Relaxed structures from a DFT study of interstitial H in a stack of amorphous Al2O3 between W(110) electrodes

They can include metastable forms and reference structures, such as a clean host or a free molecule. Learned potentials proposed many of the starting structures, and made any amorphous part.

A periodic cell (Al66HO99W80), relaxed in r2SCAN:
246
Lattice="10.3903 0 0 -0.9665 10.9352 0 0.3801 0.9624 27.1778" pbc="T T T"
W 9.981 0.801 0.021
W 7.023 4.419 0.003
W 4.121 7.738 0.015
W 2.109 0.202 0.063
W 1.891 2.966 0.065
W 6.848 7.098 0.097
W 1.353 8.504 0.101
W 9.198 9.014 0.083
W 6.462 9.852 0.104
W 4.361 5.007 0.17
W 0.726 1.959 2.215
W 8.466 2.636 2.173
W 5.814 3.324 2.249
W 0.457 4.723 2.185
W 8.227 5.364 2.176
W 2.898 6.77 2.238
W 0.237 7.412 2.22
W 2.657 9.476 2.235
W 7.728 10.842 2.227
W 6.031 0.601 2.257
W 3.401 1.257 2.264
W 3.123 3.981 2.253
W 5.566 6.073 2.281
W 7.984 8.095 2.259
W 5.296 8.801 2.275
W -0.014 10.164 2.287
W 2.171 0.25 4.486
W 9.898 0.942 4.491
W 7.251 1.605 4.463
W 4.59 2.297 4.474
W 1.92 2.987 4.469
W 9.658 3.669 4.451
W 7.016 4.342 4.451
W 4.332 5.05 4.472
W 1.68 5.724 4.456
W 9.412 6.409 4.48
W 6.76 7.087 4.482
W 4.093 7.782 4.486
W 1.439 8.454 4.494
W 9.174 9.142 4.5
W 6.52 9.816 4.502
W 3.857 10.503 4.505
W 6.064 0.591 6.748
W 3.379 1.283 6.726
W 0.745 1.944 6.738
W 8.466 2.647 6.713
W 5.796 3.324 6.663
W 3.146 3.994 6.678
W 0.476 4.703 6.687
W 8.196 5.414 6.674
W 5.546 6.05 6.689
W 2.874 6.752 6.733
W 0.219 7.445 6.746
W 7.975 8.131 6.749
W 2.646 9.483 6.738
W 7.741 10.84 6.748
W 5.326 8.791 6.751
W 0.01 10.154 6.767
W 9.609 3.751 8.8
W 1.738 5.637 8.839
W 9.905 0.87 8.925
W 7.204 1.69 8.911
W 4.573 2.204 8.933
W 1.93 3.03 8.924
W 6.997 4.299 8.893
W 4.314 4.989 8.889
W 9.475 6.443 8.946
W 3.849 10.454 8.919
W 6.808 7.082 8.957
W 4.074 7.658 8.958
W 9.162 9.183 9.011
W 6.538 9.751 9.018
W 1.298 11.082 9.024
W 1.521 8.466 9.071
O 0.211 2.503 10.118
O 2.926 1.841 10.325
O 0.813 6.83 10.304
O 8.267 0.574 10.394
O 5.056 9.952 10.467
Al 5.678 3.493 11.093
Al 5.276 6.419 11.107
Al 8.106 4.979 11.161
Al 7.852 7.728 11.249
O 8.607 9.309 11.334
Al 6.116 0.494 11.551
Al 2.172 7.07 11.585
Al 1.983 10.077 11.609
Al 0.12 2.781 11.835
O 6.368 5.008 12.119
Al 8.025 10.802 12.086
Al 3.032 1.891 12.171
O 6.336 2.188 12.191
O 9.409 4.085 12.194
O 3.728 6.114 12.161
O 8.758 6.469 12.163
O 1.749 3.204 12.339
O 4.199 3.365 12.351
O 3.481 11.161 12.376
O 1.007 11.369 12.438
O 9.911 1.317 12.517
O 6.201 7.492 12.569
O 1.641 8.57 12.627
O 1.342 5.858 12.687
O 6.346 10.514 12.653
Al 2.768 4.65 12.837
Al 10.043 5.562 12.96
Al 5.941 9.026 13.462
Al 5.347 2.646 13.65
Al 6.134 5.891 13.64
Al 0.75 0.548 13.735
O 8.83 10.314 13.897
O 4.3 9.31 14.097
O 3.686 1.742 14.249
Al 0.921 8.551 14.28
Al 3.734 11.073 14.354
O 6.101 1.262 14.602
O 0.858 2.188 14.62
O 5.631 4.172 14.599
O 2.894 4.358 14.623
O 9.935 5.105 14.679
O 4.871 6.619 14.776
O 0.9 10.253 14.838
O 7.443 6.011 14.9
O 9.732 7.857 14.923
O 6.914 8.626 14.9
O 8.163 3.093 15.015
Al 9.925 3.35 15.056
Al 3.838 8.01 15.217
Al 8.558 9.229 15.218
O 2.12 7.721 15.289
Al 2.58 2.659 15.36
Al 7.502 1.5 15.692
Al 7.059 4.357 15.775
Al 4.144 5.007 15.826
Al 9.136 6.339 15.795
Al 6.285 7.267 15.993
O 3.377 10.605 16.172
O 9.221 1.275 16.381
Al 1.607 10.511 16.482
H 5.427 2.712 16.556
O 4.893 8.352 16.641
O 2.039 1.274 16.687
O 3.7 3.369 16.718
O 0.324 3.453 16.706
O 6.183 10.982 16.729
O 6.39 2.767 16.782
O 5.844 5.463 16.775
O 8.756 9.671 16.922
O 3.23 6.116 16.955
Al 0.384 1.723 17.128
O 8.31 4.902 17.077
O 0.125 6.232 17.149
Al 1.701 7.207 17.054
O 7.709 7.298 17.145
Al 4.79 10.038 17.202
O 1.29 9.012 17.345
Al 9.927 4.623 17.736
Al 7.753 11.059 17.745
Al 6.929 5.819 18.209
Al 8.482 8.517 18.314
Al 3.389 3.106 18.448
O 10.352 0.88 18.646
Al 6.433 2.575 18.577
Al 3.743 6.364 18.709
O 7.824 1.557 18.818
O 2.311 7.389 18.826
O 4.763 2.02 18.907
O 5.479 6.76 19.018
O 7.364 9.76 18.985
O 4.662 10.25 18.964
O 9.78 3.756 19.226
O 6.631 4.247 19.163
Al 1.407 8.917 19.203
O 1.821 10.765 19.154
O 1.906 2.595 19.264
O 3.532 4.674 19.274
O -0.353 8.343 19.313
O 7.958 6.975 19.604
Al 1.395 0.915 19.737
Al 3.553 11.361 19.792
Al 8.922 2.162 20.128
Al 6.279 10.439 20.262
Al 0.749 3.781 20.452
Al 9.582 7.068 20.453
Al 6.324 7.292 20.459
Al 6.521 4.171 20.94
O 0.123 5.567 20.907
O 1.838 8.823 21.048
O 5.089 11.672 21.044
O 10.407 2.32 21.123
Al 3.574 4.727 21.078
O 7.646 11.497 21.148
O 7.68 2.935 21.239
O 3.692 6.45 21.176
O 6.088 8.861 21.218
O 3.638 0.777 21.327
O 0.113 10.969 21.255
O 4.9 3.584 21.418
O 6.599 5.851 21.492
O 2.146 3.869 21.609
Al 1.633 10.373 21.924
Al 2.742 7.625 22.051
Al 4.732 1.907 22.176
O 9.502 7.527 22.154
Al 10.294 0.922 22.351
Al 7.411 1.361 22.352
Al -0.044 5.935 22.706
O 3.862 8.819 22.795
Al 7.185 6.096 23.146
O 1.574 6.727 23.146
Al 5.751 9.047 23.073
O 8.663 5.149 23.197
O 6.083 2.102 23.318
Al 2.08 3.252 23.314
O 8.926 1.909 23.439
O 7.214 7.869 23.426
O 6.39 10.692 23.385
O 1.176 1.687 23.476
Al 8.922 8.531 23.545
O 9.027 10.32 23.465
O 3.592 2.089 23.634
O 0.522 4.39 23.744
O 1.843 10.263 23.672
O 3.083 4.6 24.016
Al 9.22 3.65 24.081
O 5.76 5.722 24.069
Al 3.427 9.522 24.44
Al 7.739 11.067 24.507
Al 1.349 11.757 24.601
Al 1.822 5.705 24.674
Al 5.085 1.973 24.826
O 9.67 7.606 24.845
O 5.123 8.666 24.786
O 4.018 11.115 25.041
Al 4.548 4.719 25.066
Al 5.75 7.086 25.306
O 8.493 4.036 25.696
O 2.806 8.544 25.836
O 7.858 9.732 25.82
O 8.615 1.306 25.902
W 9.877 7.308 26.706
W 7.604 2.632 27.139
W 2.069 6.633 27.104
W 5.03 3.198 27.166
W 10.064 4.581 27.156
W 4.242 11.407 27.151

A periodic cell (Al66HO99W80), relaxed in r2SCAN:
246
Lattice="10.3903 0 0 -0.9665 10.9352 0 0.3801 0.9624 27.1778" pbc="T T T"
W 9.98 0.803 0.023
W 7.022 4.421 0.004
W 4.121 7.738 0.014
W 2.108 0.203 0.062
W 1.89 2.967 0.065
W 6.848 7.1 0.097
W 1.352 8.504 0.102
W 9.198 9.015 0.084
W 6.461 9.853 0.106
W 4.361 5.009 0.171
W 0.726 1.959 2.216
W 8.465 2.637 2.174
W 5.813 3.325 2.25
W 0.457 4.723 2.185
W 8.227 5.365 2.176
W 2.897 6.77 2.238
W 0.236 7.412 2.221
W 2.656 9.476 2.235
W 7.727 10.843 2.228
W 6.03 0.602 2.258
W 3.4 1.258 2.264
W 3.122 3.983 2.253
W 5.565 6.074 2.281
W 7.984 8.096 2.259
W 5.295 8.801 2.275
W -0.015 10.165 2.288
W 2.17 0.25 4.486
W 9.897 0.942 4.491
W 7.25 1.605 4.463
W 4.589 2.298 4.474
W 1.92 2.988 4.469
W 9.657 3.669 4.451
W 7.015 4.343 4.451
W 4.331 5.05 4.472
W 1.679 5.725 4.457
W 9.412 6.41 4.48
W 6.759 7.087 4.482
W 4.092 7.782 4.486
W 1.438 8.453 4.495
W 9.173 9.141 4.5
W 6.519 9.816 4.502
W 3.857 10.503 4.505
W 6.063 0.591 6.747
W 3.378 1.282 6.724
W 0.744 1.944 6.736
W 8.465 2.646 6.712
W 5.795 3.325 6.663
W 3.145 3.994 6.677
W 0.475 4.703 6.687
W 8.195 5.414 6.675
W 5.545 6.051 6.688
W 2.874 6.752 6.736
W 0.219 7.444 6.747
W 7.975 8.131 6.749
W 2.645 9.482 6.738
W 7.741 10.84 6.748
W 5.325 8.791 6.751
W 0.01 10.153 6.766
W 9.609 3.75 8.8
W 1.738 5.636 8.841
W 9.907 0.869 8.922
W 7.203 1.691 8.909
W 4.572 2.206 8.931
W 1.93 3.029 8.922
W 6.998 4.3 8.892
W 4.313 4.988 8.893
W 9.474 6.441 8.946
W 3.847 10.455 8.917
W 6.806 7.08 8.955
W 4.072 7.658 8.964
W 9.16 9.18 9.013
W 6.535 9.748 9.015
W 1.297 11.081 9.021
W 1.521 8.465 9.076
O 0.215 2.504 10.115
O 2.924 1.837 10.321
O 0.812 6.825 10.308
O 8.266 0.569 10.381
O 5.052 9.955 10.465
Al 5.677 3.493 11.089
Al 5.273 6.4 11.104
Al 8.112 4.966 11.161
Al 7.843 7.715 11.254
O 8.599 9.299 11.314
Al 6.111 0.499 11.549
Al 2.178 7.055 11.587
Al 1.973 10.056 11.6
Al 0.13 2.77 11.835
O 6.375 5.004 12.121
Al 8.018 10.794 12.065
Al 3.049 1.865 12.164
O 6.341 2.192 12.184
O 9.423 4.077 12.187
O 3.735 6.099 12.177
O 8.763 6.459 12.161
O 1.761 3.181 12.352
O 4.202 3.356 12.363
O 3.473 11.179 12.367
O 1.007 11.35 12.432
O 9.915 1.296 12.489
O 6.219 7.494 12.572
O 1.64 8.557 12.634
O 6.344 10.514 12.637
O 1.353 5.837 12.69
Al 2.775 4.63 12.844
Al 10.049 5.552 12.958
Al 5.951 9.033 13.459
Al 6.158 5.895 13.641
Al 0.733 0.525 13.711
Al 5.366 2.651 13.655
O 8.826 10.289 13.874
O 4.305 9.323 14.08
O 3.673 1.733 14.258
Al 0.916 8.546 14.287
Al 3.738 11.081 14.356
O 6.096 1.258 14.587
O 0.819 2.171 14.588
O 5.603 4.198 14.598
O 2.887 4.325 14.662
O 9.942 5.102 14.675
O 4.862 6.631 14.765
O 0.888 10.252 14.84
O 7.438 6.012 14.912
O 9.731 7.852 14.929
O 6.908 8.631 14.904
O 8.151 3.105 14.95
Al 9.894 3.342 15.047
Al 3.843 8.04 15.204
Al 8.556 9.228 15.217
Al 2.5 2.619 15.287
O 2.132 7.722 15.289
Al 7.44 1.57 15.75
Al 7.038 4.305 15.815
Al 4.191 5.072 15.763
Al 9.129 6.324 15.791
Al 6.295 7.27 15.998
O 3.372 10.6 16.168
O 9.203 1.322 16.404
Al 1.602 10.517 16.48
H 4.692 2.863 16.648
O 4.884 8.35 16.64
O 2.041 1.304 16.658
O 0.356 3.462 16.683
O 6.178 10.986 16.735
O 6.471 2.798 16.761
O 3.814 3.327 16.757
O 5.841 5.489 16.777
O 3.221 6.064 16.947
O 8.758 9.689 16.914
Al 1.707 7.204 17.046
Al 0.376 1.736 17.134
O 8.335 4.929 17.063
O 0.143 6.236 17.144
O 7.709 7.314 17.154
Al 4.792 10.041 17.206
O 1.287 9.014 17.339
Al 9.948 4.627 17.723
Al 7.745 11.072 17.743
Al 6.945 5.829 18.21
Al 8.493 8.532 18.31
Al 6.471 2.588 18.479
O 10.376 0.873 18.64
Al 3.424 3.102 18.561
Al 3.764 6.363 18.679
O 2.343 7.399 18.806
O 7.819 1.528 18.858
O 4.797 2.022 18.916
O 5.484 6.765 19.019
O 7.381 9.767 18.989
O 4.672 10.242 18.969
O 1.838 10.767 19.14
O 9.797 3.754 19.211
O 6.645 4.25 19.15
Al 1.421 8.917 19.195
O 1.918 2.587 19.278
O 3.537 4.692 19.297
O -0.342 8.343 19.309
O 7.961 6.98 19.608
Al 1.41 0.901 19.727
Al 3.585 11.361 19.805
Al 8.907 2.168 20.15
Al 6.295 10.452 20.261
Al 0.733 3.796 20.468
Al 9.58 7.077 20.454
Al 6.326 7.296 20.462
Al 6.514 4.164 20.92
O 0.115 5.572 20.913
O 1.84 8.829 21.044
O 10.392 2.342 21.141
Al 3.575 4.751 21.112
O 5.092 11.659 21.064
O 3.703 6.466 21.213
O 6.098 8.868 21.22
O 7.656 11.502 21.172
O 3.638 0.786 21.321
O 7.676 2.942 21.26
O 0.117 10.981 21.253
O 4.891 3.585 21.416
O 6.594 5.845 21.486
O 2.141 3.88 21.611
Al 1.635 10.38 21.923
Al 2.741 7.64 22.062
Al 4.729 1.911 22.182
O 9.5 7.537 22.155
Al 10.287 0.926 22.349
Al 7.406 1.363 22.366
Al -0.051 5.945 22.712
O 3.86 8.839 22.796
Al 7.177 6.092 23.138
Al 5.749 9.055 23.072
O 8.661 5.157 23.202
O 1.568 6.736 23.151
O 6.077 2.106 23.325
Al 2.075 3.254 23.316
O 7.208 7.866 23.43
O 6.39 10.696 23.397
O 1.17 1.691 23.476
O 8.922 1.912 23.453
Al 8.917 8.534 23.549
O 9.027 10.322 23.467
O 3.586 2.092 23.633
O 0.52 4.396 23.748
O 1.84 10.269 23.672
O 3.081 4.603 24.014
Al 9.215 3.655 24.082
O 5.756 5.722 24.069
Al 3.426 9.53 24.443
Al 7.742 11.074 24.511
Al 1.338 11.758 24.604
Al 1.817 5.706 24.674
Al 5.078 1.978 24.832
O 9.668 7.608 24.847
O 5.119 8.668 24.786
O 4.017 11.119 25.046
Al 4.545 4.722 25.068
Al 5.754 7.09 25.302
O 8.49 4.039 25.699
O 2.804 8.547 25.836
O 7.86 9.734 25.823
O 8.616 1.308 25.91
W 9.876 7.31 26.709
W 7.603 2.635 27.141
W 2.07 6.634 27.103
W 5.028 3.201 27.168
W 10.063 4.581 27.157
W 4.242 11.408 27.152

A periodic cell (Al66HO99W80), relaxed in r2SCAN:
246
Lattice="10.3903 0 0 -0.9665 10.9352 0 0.3801 0.9624 27.1778" pbc="T T T"
W 9.988 0.818 0.037
W 7.033 4.439 0.011
W 2.11 0.219 0.057
W 1.909 2.989 0.054
W 6.869 7.122 0.122
W 1.361 8.524 0.103
W 9.206 9.038 0.104
W 6.46 9.875 0.124
W 4.384 5.038 0.159
W 0.73 1.979 2.214
W 8.467 2.658 2.177
W 3.126 4.006 2.242
W 0.462 4.743 2.182
W 8.231 5.383 2.186
W 2.896 6.787 2.235
W 0.24 7.431 2.224
W 2.659 9.493 2.227
W 7.728 10.865 2.236
W 6.029 0.625 2.26
W 3.402 1.277 2.256
W 5.815 3.347 2.252
W 5.563 6.098 2.279
W 7.985 8.118 2.274
W 5.289 8.822 2.27
W -0.011 10.187 2.29
W 2.166 0.274 4.482
W 9.894 0.967 4.49
W 7.247 1.628 4.464
W 4.583 2.322 4.47
W 1.916 3.012 4.463
W 9.655 3.692 4.452
W 7.01 4.365 4.451
W 4.328 5.073 4.469
W 1.677 5.747 4.456
W 9.409 6.43 4.483
W 6.753 7.108 4.484
W 4.088 7.805 4.482
W 1.433 8.475 4.489
W 9.171 9.165 4.504
W 6.515 9.838 4.503
W 3.851 10.526 4.499
W 6.054 0.617 6.739
W 3.368 1.315 6.716
W 0.736 1.97 6.735
W 8.455 2.671 6.714
W 5.784 3.35 6.66
W 3.136 4.019 6.678
W 0.467 4.723 6.689
W 8.187 5.435 6.676
W 5.533 6.072 6.688
W 2.863 6.776 6.728
W 0.21 7.468 6.749
W 7.968 8.15 6.746
W 5.313 8.811 6.745
W 2.635 9.507 6.727
W 7.736 10.859 6.746
W 0.004 10.176 6.759
W 9.594 3.771 8.799
W 1.727 5.67 8.831
W 9.898 0.883 8.917
W 7.184 1.719 8.904
W 4.55 2.232 8.928
W 1.916 3.049 8.93
W 6.976 4.318 8.905
W 4.3 5.021 8.88
W 9.445 6.454 8.941
W 6.789 7.086 8.944
W 3.827 10.488 8.881
W 4.082 7.7 8.962
W 9.147 9.194 9.039
W 6.539 9.766 8.99
W 1.269 11.115 9.007
W 1.517 8.505 9.059
O 0.188 2.522 10.103
O 8.24 0.566 10.318
O 2.907 1.828 10.319
O 0.815 6.87 10.281
O 5.012 9.932 10.394
Al 5.631 3.51 11.139
Al 5.275 6.443 11.142
Al 8.072 4.959 11.202
O 8.577 9.307 11.231
Al 7.81 7.712 11.282
Al 6.069 0.483 11.518
Al 2.121 7.082 11.627
Al 1.898 10.072 11.62
Al 0.101 2.773 11.839
O 6.322 5.036 12.121
O 3.689 6.133 12.106
O 8.776 6.456 12.109
Al 7.986 10.779 12.076
Al 3.003 1.878 12.224
O 6.271 2.17 12.179
O 9.383 4.075 12.166
O 1.73 3.205 12.294
O 4.17 3.389 12.322
O 3.408 11.164 12.262
O 9.877 1.29 12.435
O 6.269 7.494 12.515
O 6.303 10.491 12.541
O 0.953 11.345 12.469
O 1.558 8.567 12.621
O 1.303 5.842 12.658
Al 2.742 4.648 12.824
Al 10.013 5.536 12.982
Al 5.995 9.012 13.438
Al 0.626 0.507 13.729
Al 5.302 2.636 13.697
Al 6.054 5.872 13.717
O 4.339 9.259 13.822
O 8.647 10.287 13.792
O 3.623 1.75 14.151
Al 3.713 11.002 14.169
Al 0.814 8.48 14.288
O 6.029 1.197 14.578
O 0.779 2.169 14.562
O 5.556 4.198 14.578
O 2.846 4.356 14.58
O 9.895 5.068 14.671
O 4.81 6.726 14.789
O 8.101 3.067 14.911
O 7.386 5.984 14.908
O 9.623 7.793 14.885
O 6.878 8.64 14.922
O 0.485 10.15 14.857
Al 9.837 3.306 15.054
O 2.051 7.659 15.237
Al 3.714 8.332 15.209
Al 8.543 9.248 15.215
Al 2.523 2.649 15.342
O 3.022 10.16 15.553
Al 7.37 1.542 15.771
Al 6.979 4.28 15.82
Al 4.066 5.011 15.831
Al 9.045 6.288 15.788
Al 6.161 7.309 16.014
O 9.146 1.248 16.381
Al 1.475 10.419 16.357
O 1.976 1.195 16.61
O 0.257 3.405 16.69
O 3.51 3.403 16.703
O 4.794 8.443 16.684
O 6.526 2.797 16.766
O 5.759 5.468 16.786
O 6.077 11 16.842
O 8.685 9.667 16.938
O 8.289 4.939 17.05
O 3.159 6.096 16.961
Al 1.661 7.174 17.02
Al 0.331 1.673 17.102
O 0.087 6.215 17.128
O 7.582 7.315 17.184
O 1.232 8.966 17.325
Al 4.778 10.037 17.494
H 3.391 10.924 17.625
Al 9.896 4.608 17.714
Al 7.679 11.073 17.792
Al 6.871 5.824 18.198
Al 8.407 8.516 18.33
Al 3.381 3.129 18.425
Al 6.405 2.584 18.459
O 10.282 0.917 18.662
Al 3.711 6.362 18.66
O 2.275 7.374 18.832
O 7.757 1.537 18.932
O 4.743 2.053 18.925
O 5.426 6.779 19.045
O 7.353 9.778 19.058
O 9.785 3.776 19.23
O 6.635 4.245 19.158
Al 1.323 8.871 19.186
O 1.609 10.712 19.195
O 1.906 2.593 19.254
O 3.527 4.689 19.28
O 9.978 8.32 19.328
O 4.753 10.183 19.298
Al 3.339 11.293 19.459
O 7.912 6.969 19.624
Al 1.286 0.956 19.794
Al 8.93 2.177 20.142
Al 0.789 3.785 20.411
Al 6.272 10.48 20.376
Al 9.527 7.048 20.459
Al 6.288 7.292 20.485
Al 6.569 4.148 20.921
O 0.116 5.573 20.921
O 10.486 2.292 21.082
Al 3.636 4.705 21.066
O 1.839 8.771 21.056
O 7.747 11.521 21.249
O 2.793 11.637 21.196
O 6.228 0.795 21.303
O 7.802 3.012 21.325
O 3.749 6.416 21.283
O 6.182 8.841 21.337
O 0.146 10.963 21.318
O 4.953 3.554 21.414
O 6.614 5.838 21.507
O 2.173 3.889 21.6
Al 1.713 10.366 21.845
Al 4.89 1.807 22.073
Al 2.76 7.606 22.062
O 9.438 7.5 22.184
Al 10.314 0.904 22.352
Al 7.495 1.422 22.437
Al -0.035 5.927 22.695
O 3.897 8.786 22.84
Al 7.204 6.07 23.135
Al 5.766 9.082 23.12
O 1.568 6.723 23.176
Al 2.142 3.224 23.263
O 8.692 5.159 23.253
O 6.15 2.191 23.384
O 1.2 1.702 23.49
O 8.993 1.92 23.514
O 9.065 10.304 23.527
O 6.434 10.7 23.501
O 3.642 2.034 23.573
O 7.19 7.826 23.611
Al 8.924 8.524 23.573
O 1.888 10.265 23.627
O 0.552 4.393 23.768
Al 9.255 3.66 24.097
O 3.102 4.557 24.05
O 5.795 5.709 24.102
Al 3.412 9.523 24.432
Al 7.801 11.085 24.547
Al 1.414 11.76 24.532
Al 1.812 5.654 24.65
Al 5.098 1.989 24.786
O 9.696 7.644 24.896
O 5.108 8.703 24.874
Al 4.583 4.725 25.053
O 4.004 11.126 25.066
Al 5.875 7.138 25.253
O 8.517 4.044 25.729
O 2.778 8.534 25.835
O 8.637 1.325 25.945
O 7.883 9.75 25.882
W 9.881 7.328 26.734
W 7.602 2.654 27.147
W 2.098 6.655 27.094
W 4.242 11.426 27.132
W 5.034 3.217 27.171
W 10.079 4.606 27.162
W 4.515 8.709 27.153

A periodic cell (Al66HO99W80), relaxed in r2SCAN:
246
Lattice="10.3903 0 0 -0.9665 10.9352 0 0.3801 0.9624 27.1778" pbc="T T T"
W 9.966 0.807 0.025
W 7.01 4.423 0.009
W 4.109 7.741 0.025
W 2.096 0.206 0.065
W 1.873 2.968 0.069
W 6.837 7.102 0.106
W 1.343 8.509 0.101
W 9.188 9.018 0.091
W 6.448 9.857 0.114
W 4.345 5.009 0.174
W 0.71 1.966 2.219
W 8.45 2.643 2.178
W 0.442 4.731 2.188
W 8.212 5.371 2.182
W 2.883 6.777 2.241
W 0.223 7.419 2.224
W 2.64 9.483 2.239
W 7.712 10.85 2.231
W 6.014 0.609 2.262
W 3.383 1.265 2.268
W 5.798 3.331 2.254
W 3.107 3.99 2.258
W 5.551 6.08 2.286
W 7.969 8.103 2.265
W 5.28 8.808 2.281
W -0.03 10.172 2.291
W 2.152 0.26 4.49
W 9.88 0.952 4.495
W 7.234 1.615 4.467
W 4.572 2.308 4.477
W 1.903 2.998 4.473
W 9.641 3.679 4.455
W 6.999 4.352 4.455
W 4.315 5.06 4.475
W 1.663 5.735 4.461
W 9.396 6.419 4.484
W 6.742 7.097 4.487
W 4.076 7.792 4.49
W 1.421 8.464 4.497
W 9.157 9.152 4.505
W 6.503 9.826 4.506
W 3.839 10.513 4.508
W 6.046 0.604 6.748
W 3.359 1.298 6.728
W 0.725 1.956 6.744
W 8.448 2.659 6.716
W 5.778 3.336 6.665
W 3.128 4.007 6.682
W 0.458 4.715 6.691
W 8.177 5.426 6.678
W 5.527 6.063 6.694
W 2.856 6.766 6.737
W 0.201 7.458 6.75
W 2.627 9.496 6.74
W 7.957 8.143 6.754
W 5.307 8.801 6.754
W -0.009 10.167 6.771
W 7.723 10.851 6.751
W 9.59 3.763 8.801
W 1.723 5.653 8.841
W 9.883 0.883 8.929
W 7.182 1.701 8.912
W 4.555 2.218 8.934
W 1.915 3.046 8.928
W 6.976 4.311 8.895
W 4.299 5.009 8.89
W 9.458 6.457 8.948
W 3.828 10.474 8.912
W 6.794 7.093 8.967
W 4.059 7.677 8.966
W 9.143 9.199 9.023
W 6.524 9.764 9.015
W 1.28 11.098 9.026
W 1.501 8.484 9.071
O 0.194 2.514 10.114
O 2.913 1.857 10.333
O 0.792 6.846 10.3
O 8.205 0.571 10.41
O 5.025 9.934 10.45
Al 5.664 3.497 11.1
Al 5.275 6.439 11.12
Al 8.092 4.999 11.159
Al 7.826 7.742 11.269
O 8.594 9.319 11.339
Al 6.117 0.482 11.536
Al 2.164 7.093 11.573
Al 1.969 10.094 11.602
Al 0.1 2.794 11.831
O 6.362 5.015 12.111
O 3.721 6.14 12.15
Al 7.993 10.801 12.103
Al 3.001 1.934 12.185
O 6.296 2.176 12.191
O 9.399 4.105 12.169
O 8.749 6.484 12.166
O 1.728 3.244 12.318
O 4.187 3.398 12.334
O 1.969 0.452 12.442
O 3.484 11.108 12.369
O 9.899 1.315 12.488
O 6.192 7.496 12.585
O 1.64 8.586 12.623
O 1.333 5.892 12.683
O 6.312 10.488 12.656
Al 2.761 4.683 12.821
Al 10.037 5.569 12.951
Al 5.921 9.017 13.506
Al 0.717 0.562 13.72
Al 5.329 2.661 13.667
Al 6.125 5.862 13.654
O 8.778 10.344 13.903
O 3.649 1.776 14.188
O 4.297 9.319 14.196
Al 0.926 8.532 14.271
Al 3.73 11.082 14.26
O 6.067 1.256 14.603
O 0.85 2.21 14.578
O 5.611 4.199 14.586
O 2.888 4.397 14.595
O 9.951 5.106 14.668
O 4.89 6.647 14.797
O 0.813 10.233 14.822
O 8.173 3.092 14.908
O 7.442 5.994 14.906
O 9.733 7.853 14.928
O 6.928 8.613 14.921
Al 9.911 3.342 15.051
Al 8.566 9.234 15.217
Al 2.538 2.703 15.325
O 2.142 7.782 15.324
Al 3.878 8.014 15.335
Al 7.448 1.571 15.734
Al 7.04 4.27 15.808
Al 4.14 4.98 15.837
Al 9.134 6.311 15.778
Al 6.327 7.194 15.965
O 3.217 10.771 16.091
O 9.236 1.361 16.425
Al 1.441 10.517 16.463
H 4.545 0.609 16.55
O 1.964 1.276 16.689
O 3.556 3.412 16.707
O 0.347 3.5 16.691
O 4.998 8.321 16.737
O 6.209 10.978 16.745
O 6.578 2.785 16.759
O 5.842 5.449 16.785
O 3.259 6.174 16.946
O 8.761 9.69 16.94
O 8.337 4.934 17.059
Al 1.697 7.225 17.063
Al 0.38 1.812 17.228
O 0.133 6.256 17.161
O 7.708 7.295 17.153
O 1.258 9.028 17.359
Al 9.934 4.644 17.734
Al 5.495 9.706 17.679
Al 7.792 11.133 17.728
Al 6.924 5.79 18.206
Al 8.484 8.485 18.291
Al 6.423 2.571 18.444
Al 3.374 3.105 18.417
O 10.308 0.855 18.69
Al 3.741 6.367 18.721
O 2.307 7.405 18.829
O 7.108 9.67 18.811
O 7.763 1.485 18.885
O 4.745 1.992 18.851
O 5.483 6.769 19.037
O 4.66 10.218 19.129
O 1.869 2.586 19.217
O 9.777 3.725 19.203
O 6.639 4.223 19.158
Al 1.398 8.933 19.213
O 1.784 10.78 19.17
O 3.527 4.667 19.264
O -0.381 8.38 19.33
O 7.963 6.992 19.611
Al 1.353 0.932 19.8
Al 3.488 11.382 19.775
Al 8.899 2.132 20.136
Al 6.222 10.485 20.341
Al 0.743 3.766 20.436
Al 9.584 7.073 20.458
Al 6.335 7.275 20.486
Al 6.535 4.138 20.927
O 0.115 5.555 20.891
O 1.849 8.819 21.048
O 6.037 0.784 21.14
O 10.438 2.257 21.08
Al 3.584 4.708 21.068
O 7.632 11.459 21.15
O 3.696 6.437 21.163
O 6.122 8.863 21.232
O 3.614 0.796 21.325
O 7.725 2.94 21.276
O 0.102 10.923 21.285
O 4.909 3.564 21.408
O 6.617 5.824 21.494
O 2.146 3.849 21.587
Al 1.643 10.364 21.932
Al 2.757 7.617 22.047
Al 4.774 1.883 22.181
O 9.521 7.524 22.156
Al 10.316 0.903 22.386
Al 7.429 1.381 22.395
Al -0.032 5.923 22.701
O 3.879 8.808 22.793
O 1.585 6.717 23.135
Al 5.769 9.04 23.091
O 8.682 5.149 23.205
Al 7.194 6.078 23.153
Al 2.103 3.244 23.304
O 8.961 1.902 23.439
O 6.111 2.141 23.354
O 7.226 7.856 23.423
O 6.399 10.694 23.403
O 1.205 1.677 23.469
O 9.031 10.308 23.485
O 3.616 2.08 23.634
Al 8.933 8.518 23.552
O 0.539 4.375 23.73
O 1.862 10.256 23.675
O 3.1 4.599 23.995
Al 9.237 3.65 24.093
O 5.767 5.716 24.073
Al 3.44 9.518 24.443
Al 7.745 11.049 24.532
Al 1.385 11.757 24.605
Al 1.839 5.699 24.671
Al 5.098 1.98 24.841
O 5.132 8.661 24.79
O 9.674 7.598 24.852
O 4.025 11.116 25.04
Al 4.552 4.716 25.068
Al 5.748 7.077 25.317
O 8.484 4.037 25.694
O 2.804 8.55 25.837
O 7.847 9.726 25.836
O 8.596 1.307 25.902
W 9.868 7.31 26.716
W 7.59 2.637 27.143
W 2.058 6.636 27.103
W 5.014 3.203 27.175
W 10.047 4.584 27.16
W 4.227 11.412 27.157
